Relaxed point defects in BaInAsTe (P21/c)

Each is one defect in a periodic cell, named by the atoms that it adds and removes. Nearby atoms may have rearranged, and its site needn't be the most stable one. Unless it was free, the lattice is the bulk crystal's, which may come from another functional.

One Te vacancy (As16Ba16In16Te15), relaxed in r2SCAN+rVV10:
63
Lattice="7.0084 -8.4916 7.9026 7.0084 8.4916 7.9026 -9.1766 25.4747 7.6427" pbc="T T T"
Te 2.578 -1.905 3.913
In 0.055 6.977 4.556
Ba 1.823 3.651 5.329
As -0.141 9.358 5.793
As -1.558 13.607 5.904
Ba 4.636 -0.548 6.239
Ba -3.407 16.377 6.257
Ba 4.697 7.911 6.424
In -2.065 11.129 7.296
Te -4.271 19.345 7.695
Te 3.808 2.34 7.784
Te 2.125 6.094 7.837
Te 3.801 10.897 7.827
In -0.573 14.251 8.336
In 7.518 -2.664 8.509
In 7.483 5.764 8.578
Ba -7.077 25.987 9.095
Ba 1.2 9.108 9.196
Ba 1.272 17.56 9.351
As 7.454 -5.147 9.733
As 7.465 3.281 9.757
As -0.525 11.903 9.767
As -1.979 16.101 9.823
As 5.974 7.574 9.937
As 6.076 -0.915 9.974
Ba -3.981 21.809 10.141
Ba 4.133 4.815 10.285
Ba 4.155 13.342 10.296
In -2.128 18.563 11.019
In 5.956 10.09 11.168
Te -4.819 27.346 11.223
In 5.986 1.555 11.259
Te 1.539 6.669 11.708
Te 3.248 10.334 11.688
Te 1.67 15.163 11.809
Te 9.774 -1.915 11.851
Te 3.236 18.923 11.873
In -1.181 23.923 12.24
In -1.068 15.411 12.3
In 6.884 6.934 12.452
Ba 0.59 20.704 13.049
Ba 0.707 12.16 13.133
Ba 8.679 3.65 13.347
As -1.143 17.915 13.52
As -1.177 26.368 13.507
As 6.947 9.431 13.616
As -2.64 22.169 13.692
As -2.596 30.627 13.71
As 5.52 13.655 13.805
Ba 3.705 16.395 14.271
In -2.675 19.678 14.9
In -2.639 28.12 14.935
In 5.457 11.18 15.031
Te 1.019 14.631 15.601
Te 1.129 22.871 15.657
Te 9.157 6.156 15.751
In 6.415 14.31 16.296
Ba 0.218 25.991 17.062
As 6.389 11.835 17.529
As 4.911 16.103 17.664
Ba 3.242 21.902 18.17
In 4.976 18.606 18.935
Te 2.174 27.363 19.519
